Relaxed structures: Fm-3m TaC(100) on P63/mmc Ru(10-10)

6 cells of TaC(100) on 5 of Ru(10-10), with [01-3] along [2-423]; the film is strained by +0.9% and −4.2% in the plane and +0.6% along its normal. The learned potential PET-MAD placed the film on the substrate, for up to three pairs of terminations. DFT then relaxed up to 6 Å on each side of the interface, with the rest of the substrate held and the rest of the film rigid, and the same atoms of each slab alone.

The interface (36 C, 50 Ru and 36 Ta atoms), relaxed in r2SCAN+rVV10:
122
Lattice="-5.3983 4.2669 0 -2.6992 -8.5338 0 0 0 38.4" pbc="T T F"
Ru -5.397 -5.338 7.587
Ru -2.698 -5.338 7.587
Ru -5.397 -1.071 7.587
Ru -2.698 -1.071 7.587
Ru -5.397 3.196 7.587
Ru -6.746 -3.204 8.248
Ru -4.047 -3.204 8.248
Ru -1.348 -3.204 8.248
Ru -4.047 1.063 8.248
Ru -1.348 1.063 8.248
Ru -4.05 -5.335 9.772
Ru -6.749 -1.068 9.772
Ru -4.05 -1.068 9.772
Ru -1.35 -1.068 9.772
Ru -4.05 3.199 9.772
Ru -2.699 -7.469 10.542
Ru -5.399 -3.202 10.542
Ru -2.699 -3.202 10.542
Ru -5.399 1.065 10.542
Ru -2.699 1.065 10.542
Ru -5.399 -5.334 12.126
Ru -2.7 -5.334 12.126
Ru -5.399 -1.067 12.126
Ru -2.7 -1.067 12.126
Ru -5.399 3.2 12.126
Ru -4.051 -7.461 12.893
Ru -6.745 -3.192 12.892
Ru -4.05 -3.2 12.902
Ru -1.353 -3.209 12.889
Ru -4.046 1.054 12.89
Ru -1.32 -1.088 14.438
Ru -4.064 3.204 14.439
Ru -4.059 -5.316 14.48
Ru -6.743 -1.068 14.505
Ru -4.052 -1.083 14.495
Ru -2.72 -7.458 15.19
Ru -2.683 -3.206 15.241
Ru -5.393 1.046 15.232
Ru -2.681 1.074 15.181
Ru -5.417 -3.199 15.258
Ru -5.446 -5.326 16.715
Ru -2.654 -1.096 16.704
Ru -5.395 3.198 16.673
Ru -2.644 -5.308 16.799
Ru -5.403 -1.091 16.815
Ru -6.855 -3.339 17.54
Ru -3.967 0.921 17.456
Ru -4.086 -7.321 17.571
Ru -4.053 -3.231 17.617
Ru -1.294 -3.036 17.586
C -2.626 -6.186 18.714
Ta -3.413 -1.234 19.45
C -2.671 0.895 19.366
C -6.713 -4.771 19.519
Ta -4.742 -5.496 19.575
C -1.359 -2.012 19.575
C -5.42 -0.538 19.605
Ta -2.072 -4.204 19.723
C -4.08 -3.373 19.676
Ta -0.62 0.027 19.703
Ta -4.765 1.594 19.744
Ta -6.028 -2.579 19.794
C -4.715 -5.541 21.804
C -3.368 -1.251 21.806
Ta -2.676 0.88 21.835
Ta -6.723 -4.827 21.893
C -2.021 -4.101 21.889
Ta -4.043 -3.411 21.89
C -6.064 -2.685 21.914
Ta -1.377 -1.962 21.899
Ta -5.378 -0.535 21.915
C -0.67 0.144 21.854
C -4.716 1.575 21.883
Ta -2.709 -6.264 21.954
C -2.694 -6.246 24.121
Ta -4.715 -5.503 24.071
C -6.747 -4.821 24.123
Ta -2.01 -4.094 24.095
C -4.039 -3.396 24.129
Ta -6.057 -2.683 24.093
C -1.341 -1.973 24.126
Ta -3.376 -1.285 24.12
C -5.388 -0.549 24.132
Ta -0.68 0.14 24.062
C -2.691 0.871 24.094
Ta -4.715 1.58 24.079
Ta -2.692 -6.241 26.356
C -4.716 -5.53 26.356
Ta -6.741 -4.819 26.356
C -2.017 -4.108 26.356
Ta -4.042 -3.397 26.356
C -6.066 -2.686 26.356
Ta -1.342 -1.974 26.356
C -3.367 -1.263 26.356
Ta -5.391 -0.552 26.356
C -0.667 0.159 26.356
Ta -2.692 0.87 26.356
C -4.716 1.581 26.356
Ta -4.717 -5.529 28.536
Ta -2.018 -4.106 28.536
Ta -6.067 -2.684 28.536
Ta -3.367 -1.262 28.536
Ta -0.668 0.161 28.536
Ta -4.717 1.583 28.536
C -2.693 -6.238 28.615
C -6.742 -4.816 28.615
C -4.043 -3.393 28.615
C -1.343 -1.971 28.615
C -5.392 -0.549 28.615
C -2.693 0.874 28.615
Ta -2.687 -6.235 30.683
Ta -6.736 -4.812 30.683
Ta -4.037 -3.39 30.683
Ta -1.337 -1.968 30.683
Ta -5.386 -0.546 30.683
Ta -2.687 0.877 30.683
C -4.712 -5.526 30.921
C -2.012 -4.104 30.921
C -6.061 -2.681 30.921
C -3.362 -1.259 30.921
C -0.663 0.163 30.921
C -4.712 1.586 30.921

The strained slab of Fm-3m TaC(100) alone (36 C and 36 Ta atoms), relaxed in r2SCAN+rVV10:
72
Lattice="-5.3983 4.2669 0 -2.6992 -8.5338 0 0 0 25.6" pbc="T T F"
C -2.617 -6.228 7.115
C -6.666 -4.806 7.115
C -3.966 -3.384 7.115
C -1.267 -1.961 7.115
C -5.316 -0.539 7.115
C -2.617 0.883 7.115
Ta -4.641 -5.517 7.333
Ta -1.942 -4.095 7.333
Ta -5.991 -2.672 7.333
Ta -3.292 -1.25 7.333
Ta -0.592 0.172 7.333
Ta -4.641 1.594 7.333
C -4.642 -5.518 9.408
C -1.943 -4.095 9.408
C -5.991 -2.673 9.408
C -3.292 -1.251 9.408
C -0.593 0.172 9.408
C -4.642 1.594 9.408
Ta -2.617 -6.229 9.486
Ta -6.666 -4.806 9.486
Ta -3.967 -3.384 9.486
Ta -1.268 -1.962 9.486
Ta -5.316 -0.539 9.486
Ta -2.617 0.883 9.486
Ta -4.642 -5.517 11.634
Ta -1.943 -4.095 11.634
Ta -5.991 -2.672 11.634
Ta -3.292 -1.25 11.634
Ta -0.593 0.172 11.634
Ta -4.642 1.595 11.634
C -2.617 -6.228 11.705
C -6.666 -4.806 11.705
C -3.967 -3.383 11.705
C -1.268 -1.961 11.705
C -5.316 -0.539 11.705
C -2.617 0.884 11.705
Ta -2.617 -6.229 13.918
C -4.641 -5.517 13.918
Ta -6.665 -4.806 13.918
C -1.942 -4.095 13.918
Ta -3.966 -3.384 13.918
C -5.991 -2.673 13.918
Ta -1.267 -1.962 13.918
C -3.292 -1.25 13.918
Ta -5.316 -0.539 13.918
C -0.592 0.172 13.918
Ta -2.617 0.883 13.918
C -4.641 1.594 13.918
Ta -4.642 -5.516 16.098
Ta -1.942 -4.093 16.098
Ta -5.991 -2.671 16.098
Ta -3.292 -1.249 16.098
Ta -0.593 0.173 16.098
Ta -4.642 1.596 16.098
C -2.618 -6.225 16.177
C -6.667 -4.803 16.177
C -3.967 -3.381 16.177
C -1.268 -1.958 16.177
C -5.317 -0.536 16.177
C -2.618 0.886 16.177
Ta -2.612 -6.222 18.245
Ta -6.661 -4.8 18.245
Ta -3.961 -3.377 18.245
Ta -1.262 -1.955 18.245
Ta -5.311 -0.533 18.245
Ta -2.612 0.889 18.245
C -4.636 -5.513 18.483
C -1.937 -4.091 18.483
C -5.986 -2.669 18.483
C -3.287 -1.246 18.483
C -0.588 0.176 18.483
C -4.636 1.598 18.483
